Relaxed structures: LiInOTe

Biaxial strain was applied to LiInOTe in the (001) plane. Positive strain is tensile. Indices refer to the conventional cell of the ordered crystal (Pmm2). On the tetragonal axes of the simpler crystal in which Li and In aren't told apart, (001) is of the type {001}. The atoms and the rest of the lattice relaxed, so that the only stress is the imposed one.

LiInOTe (Pmm2), relaxed in PBE (our DFT code):
{"group": "Pmm2", "cell": {"a": 3.758, "b": 4.138, "c": 5.672}, "sites": [["In", "1d", 0.5, 0.5, 0.7642], ["Li", "1a", 0, 0, 0.4599], ["O", "1b", 0, 0.5, 0.5764], ["Te", "1c", 0.5, 0, 0.0921]]}

LiInOTe (Pmm2), relaxed in r2SCAN (our DFT code) (doubtful: it relaxed to a cell whose proportions differ from the given one's by over 8%):
{"group": "Pmm2", "cell": {"a": 3.811, "b": 4.195, "c": 5.281}, "sites": [["In", "1d", 0.5, 0.5, 0.7578], ["Li", "1a", 0, 0, 0.4656], ["O", "1b", 0, 0.5, 0.5755], ["Te", "1c", 0.5, 0, 0.0938]]}

LiInOTe (Pmm2), relaxed in PBEsol (CP2K):
{"group": "Pmm2", "cell": {"a": 3.723, "b": 4.102, "c": 5.577}, "sites": [["In", "1d", 0.5, 0.5, 0.7606], ["Li", "1a", 0, 0, 0.4686], ["O", "1b", 0, 0.5, 0.569], ["Te", "1c", 0.5, 0, 0.0945]]}

LiInOTe (Pmm2), -0.75% biaxial strain in the (001) plane, relaxed in PBE (our DFT code):
{"group": "Pmm2", "cell": {"a": 3.729, "b": 4.107, "c": 5.748}, "sites": [["In", "1d", 0.5, 0.5, 0.7655], ["Li", "1a", 0, 0, 0.4586], ["O", "1b", 0, 0.5, 0.5768], ["Te", "1c", 0.5, 0, 0.0918]]}

LiInOTe (Pmm2), -0.75% biaxial strain in the (001) plane, relaxed in r2SCAN (our DFT code) (doubtful: it relaxed to a cell whose proportions differ from the given one's by over 8%):
{"group": "Pmm2", "cell": {"a": 3.783, "b": 4.165, "c": 5.368}, "sites": [["In", "1d", 0.5, 0.5, 0.76], ["Li", "1a", 0, 0, 0.4629], ["O", "1b", 0, 0.5, 0.5763], ["Te", "1c", 0.5, 0, 0.0935]]}

LiInOTe (Pmm2), -0.75% biaxial strain in the (001) plane, relaxed in PBEsol (CP2K):
{"group": "Pmm2", "cell": {"a": 3.696, "b": 4.071, "c": 5.663}, "sites": [["In", "1d", 0.5, 0.5, 0.7622], ["Li", "1a", 0, 0, 0.4665], ["O", "1b", 0, 0.5, 0.57], ["Te", "1c", 0.5, 0, 0.094]]}

LiInOTe (Pmm2), -1.5% biaxial strain in the (001) plane, relaxed in PBE (our DFT code) (doubtful):
{"group": "Pmm2", "cell": {"a": 3.701, "b": 4.076, "c": 5.823}, "sites": [["In", "1d", 0.5, 0.5, 0.7666], ["Li", "1a", 0, 0, 0.4575], ["O", "1b", 0, 0.5, 0.577], ["Te", "1c", 0.5, 0, 0.0915]]}

LiInOTe (Pmm2), -1.5% biaxial strain in the (001) plane, relaxed in r2SCAN (our DFT code) (doubtful: it relaxed to a cell whose proportions differ from the given one's by over 8%):
{"group": "Pmm2", "cell": {"a": 3.755, "b": 4.134, "c": 5.456}, "sites": [["In", "1d", 0.5, 0.5, 0.7621], ["Li", "1a", 0, 0, 0.4604], ["O", "1b", 0, 0.5, 0.5771], ["Te", "1c", 0.5, 0, 0.0931]]}

LiInOTe (Pmm2), -1.5% biaxial strain in the (001) plane, relaxed in PBEsol (CP2K):
{"group": "Pmm2", "cell": {"a": 3.668, "b": 4.04, "c": 5.752}, "sites": [["In", "1d", 0.5, 0.5, 0.7636], ["Li", "1a", 0, 0, 0.4647], ["O", "1b", 0, 0.5, 0.5711], ["Te", "1c", 0.5, 0, 0.0933]]}

LiInOTe (Pmm2), -2.25% biaxial strain in the (001) plane, relaxed in PBE (our DFT code) (doubtful):
{"group": "Pmm2", "cell": {"a": 3.673, "b": 4.045, "c": 5.9}, "sites": [["In", "1d", 0.5, 0.5, 0.7675], ["Li", "1a", 0, 0, 0.4567], ["O", "1b", 0, 0.5, 0.5773], ["Te", "1c", 0.5, 0, 0.0912]]}

LiInOTe (Pmm2), -2.25% biaxial strain in the (001) plane, relaxed in r2SCAN (our DFT code) (doubtful: it relaxed to a cell whose proportions differ from the given one's by over 8%):
{"group": "Pmm2", "cell": {"a": 3.726, "b": 4.102, "c": 5.542}, "sites": [["In", "1d", 0.5, 0.5, 0.7638], ["Li", "1a", 0, 0, 0.4584], ["O", "1b", 0, 0.5, 0.5777], ["Te", "1c", 0.5, 0, 0.0928]]}

LiInOTe (Pmm2), -2.25% biaxial strain in the (001) plane, relaxed in PBEsol (CP2K):
{"group": "Pmm2", "cell": {"a": 3.64, "b": 4.009, "c": 5.839}, "sites": [["In", "1d", 0.5, 0.5, 0.7648], ["Li", "1a", 0, 0, 0.4633], ["O", "1b", 0, 0.5, 0.5718], ["Te", "1c", 0.5, 0, 0.0928]]}

LiInOTe (Pmm2), -2.25% biaxial strain in the (001) plane, other dimensions held, relaxed in PBE (our DFT code) (doubtful):
{"group": "Pmm2", "cell": {"a": 3.673, "b": 4.045, "c": 5.672}, "sites": [["In", "1d", 0.5, 0.5, 0.7651], ["Li", "1a", 0, 0, 0.46], ["O", "1b", 0, 0.5, 0.5709], ["Te", "1c", 0.5, 0, 0.0967]]}

LiInOTe (Pmm2), -2.25% biaxial strain in the (001) plane, other dimensions held, relaxed in r2SCAN (our DFT code) (doubtful: it relaxed to a cell whose proportions differ from the given one's by over 8%):
{"group": "Pmm2", "cell": {"a": 3.726, "b": 4.102, "c": 5.275}, "sites": [["In", "1d", 0.5, 0.5, 0.7587], ["Li", "1a", 0, 0, 0.4663], ["O", "1b", 0, 0.5, 0.569], ["Te", "1c", 0.5, 0, 0.0987]]}

LiInOTe (Pmm2), -2.25% biaxial strain in the (001) plane, other dimensions held, relaxed in PBEsol (CP2K):
{"group": "Pmm2", "cell": {"a": 3.64, "b": 4.009, "c": 5.575}, "sites": [["In", "1d", 0.5, 0.5, 0.7617], ["Li", "1a", 0, 0, 0.4681], ["O", "1b", 0, 0.5, 0.5633], ["Te", "1c", 0.5, 0, 0.0995]]}
